Relaxed structures from a DFT study of these cases, among others:
- tricarbonyl(trimethylenemethane)ruthenium adsorbed on a full inhibitor layer of benzaldehyde (bound by benzaldehyde → C7H5O* + ½ H2; 2.5 per nm²) on bare Ru(0001)
- the reaction [C7H5O]* + Ru(tmm)(CO)3 → [C7H5O]Ru(tmm)(CO)2* + CO (Ru(tmm)(CO)3 = tricarbonyl(trimethylenemethane)ruthenium) at a full inhibitor layer of benzaldehyde (bound by benzaldehyde → C7H5O* + ½ H2; 2.5 per nm²) on bare Ru(0001)
- the reaction Ru(tmm)(CO)3 → C7H5O3Ru* + H* (by C-H scission; Ru(tmm)(CO)3 = tricarbonyl(trimethylenemethane)ruthenium) at a full inhibitor layer of benzaldehyde (bound by benzaldehyde → C7H5O* + ½ H2; 2.5 per nm²) on bare Ru(0001)
- the reaction Ru(tmm)(CO)3 → Ru(tmm)(CO)2* + CO* (Ru(tmm)(CO)3 = tricarbonyl(trimethylenemethane)ruthenium) at a full inhibitor layer of benzaldehyde (bound by benzaldehyde → C7H5O* + ½ H2; 2.5 per nm²) on bare Ru(0001)
- tricarbonyl(trimethylenemethane)ruthenium adsorbed on a full inhibitor layer of benzaldehyde (bound by benzaldehyde → C7H5O* + ½ H2; 2.5 per nm²), less one molecule per cell, on bare Ru(0001)
- the reaction Ru(tmm)(CO)3 → Ru(tmm)(CO)2* + CO* (Ru(tmm)(CO)3 = tricarbonyl(trimethylenemethane)ruthenium) at a full inhibitor layer of benzaldehyde (bound by benzaldehyde → C7H5O* + ½ H2; 2.5 per nm²), less one molecule per cell, on bare Ru(0001)
- the reaction Ru(tmm)(CO)3 → Ru(tmm)(CO)3* (between the inhibitors; Ru(tmm)(CO)3 = tricarbonyl(trimethylenemethane)ruthenium) at a full inhibitor layer of benzaldehyde (bound by benzaldehyde → C7H5O* + ½ H2; 2.5 per nm²), less one molecule per cell, on bare Ru(0001)
- the reaction Ru(tmm)(CO)3 → C7H5O3Ru* + H* (by C-H scission; Ru(tmm)(CO)3 = tricarbonyl(trimethylenemethane)ruthenium) at a full inhibitor layer of benzaldehyde (bound by benzaldehyde → C7H5O* + ½ H2; 2.5 per nm²), less one molecule per cell, on bare Ru(0001)

They can include metastable forms and reference structures, such as a clean host or a free molecule. Learned potentials proposed many of the starting structures, and made any amorphous part.

A slab (C28H21O6Ru101, net moment 1 μB), relaxed in r2SCAN+rVV10 with the first 50 atoms held:
156
Lattice="13.485 0 0 -6.7425 11.6784 0 0 0 27.5" pbc="T T F"
Ru 0 1.557 6
Ru 2.697 1.557 6
Ru 5.394 1.557 6
Ru 8.091 1.557 6
Ru 10.788 1.557 6
Ru -1.349 3.893 6
Ru 1.348 3.893 6
Ru 4.045 3.893 6
Ru 6.742 3.893 6
Ru 9.439 3.893 6
Ru -2.697 6.229 6
Ru 0 6.229 6
Ru 2.697 6.229 6
Ru 5.394 6.229 6
Ru 8.091 6.229 6
Ru -4.046 8.564 6
Ru -1.349 8.564 6
Ru 1.348 8.564 6
Ru 4.045 8.564 6
Ru 6.742 8.564 6
Ru -5.394 10.9 6
Ru -2.697 10.9 6
Ru 0 10.9 6
Ru 2.697 10.9 6
Ru 5.394 10.9 6
Ru 1.348 0.779 8.126
Ru 4.045 0.779 8.126
Ru 6.742 0.779 8.126
Ru 9.439 0.779 8.126
Ru 12.136 0.779 8.126
Ru 0 3.114 8.126
Ru 2.697 3.114 8.126
Ru 5.394 3.114 8.126
Ru 8.091 3.114 8.126
Ru 10.788 3.114 8.126
Ru -1.349 5.45 8.126
Ru 1.348 5.45 8.126
Ru 4.045 5.45 8.126
Ru 6.742 5.45 8.126
Ru 9.439 5.45 8.126
Ru -2.697 7.786 8.126
Ru 0 7.786 8.126
Ru 2.697 7.786 8.126
Ru 5.394 7.786 8.126
Ru 8.091 7.786 8.126
Ru -4.046 10.121 8.126
Ru -1.349 10.121 8.126
Ru 1.348 10.121 8.126
Ru 4.045 10.121 8.126
Ru 6.742 10.121 8.126
Ru -0.001 1.576 10.24
Ru 2.704 1.573 10.244
Ru 10.78 1.555 10.244
Ru -1.344 3.896 10.231
Ru 4.061 3.891 10.242
Ru 9.433 3.891 10.249
Ru -2.702 6.233 10.226
Ru -0.001 6.219 10.241
Ru 2.714 6.229 10.238
Ru 8.075 6.23 10.226
Ru -4.04 8.561 10.239
Ru -1.354 8.554 10.237
Ru 1.341 8.554 10.232
Ru 4.047 8.566 10.227
Ru 6.749 8.566 10.245
Ru -5.373 10.884 10.245
Ru -2.697 10.898 10.22
Ru 2.696 10.9 10.241
Ru 5.394 10.915 10.239
Ru 5.404 1.545 10.258
Ru 8.076 1.562 10.255
Ru 1.35 3.898 10.252
Ru 6.758 3.901 10.263
Ru 5.395 6.226 10.252
Ru 0.007 10.9 10.25
Ru 1.341 0.784 12.267
Ru 4.04 0.758 12.338
Ru 9.427 0.754 12.348
Ru 12.166 0.787 12.318
Ru 5.422 3.095 12.32
Ru 10.81 3.087 12.321
Ru -1.379 5.452 12.309
Ru 1.37 5.501 12.343
Ru 4.033 5.458 12.278
Ru 9.459 5.459 12.289
Ru 5.306 7.724 12.28
Ru -2.691 7.769 12.279
Ru -0.056 7.754 12.286
Ru 2.721 7.79 12.263
Ru -1.327 10.088 12.347
Ru 1.353 10.063 12.349
Ru 4.041 10.107 12.349
Ru 6.757 10.183 12.309
Ru 6.752 0.75 12.384
Ru 0.062 3.118 12.393
Ru 2.716 3.139 12.362
Ru 8.124 3.063 12.387
Ru 6.693 5.461 12.357
Ru 8.137 7.768 12.384
Ru -3.992 10.129 12.398
H 6.68 8.606 13.027
C 5.337 1.266 13.841
C -1.267 4.195 13.938
C 5.462 11.253 13.985
C -4.229 11.369 13.954
C -1.467 9.263 14.117
C 8.12 4.746 14.327
O 1.58 0.344 14.404
O 5.409 2.362 14.446
C 8.216 3.264 14.395
O 11.321 3.373 14.368
C 0.122 4.203 14.403
C 0.826 5.472 14.449
C 9.319 5.532 14.425
O 6.397 10.472 14.371
C 4.083 10.975 14.377
C 8.498 0.019 14.492
C 9.864 0.38 14.457
C 0.82 2.974 14.535
C 2.272 2.998 14.528
C 2.971 4.23 14.459
C 6.822 5.33 14.505
C 2.244 5.476 14.472
C 6.739 6.744 14.529
C 9.189 6.96 14.481
C 2.309 9.275 14.486
C 3.709 9.596 14.48
C 1.357 10.321 14.51
C 7.917 7.579 14.561
O -1.037 8.279 14.688
Ru -2.348 11.046 14.663
H 7.788 0.758 14.836
H 4.008 4.23 14.771
H 10.195 5.062 14.842
H 0.267 6.343 14.77
H 2.774 6.362 14.804
H 5.795 7.195 14.828
H -3.425 7.536 14.776
H 1.975 8.291 14.805
H 4.439 8.871 14.814
H 10.187 1.331 14.863
H 0.296 2.099 14.892
H 2.808 2.142 14.898
H 6.027 4.712 14.901
H 7.833 8.588 14.949
H 0.375 10.111 14.876
O 8.272 2.65 15.431
C -3.029 9.923 16.311
C 3.679 0.624 16.438
H 2.6 0.646 16.494
H 4.214 1.564 16.511
C -0.982 11.114 16.503
H 6.313 0.366 16.588
H -2.771 8.899 16.559
H -0.431 10.195 16.655
C -2.381 11.11 16.765
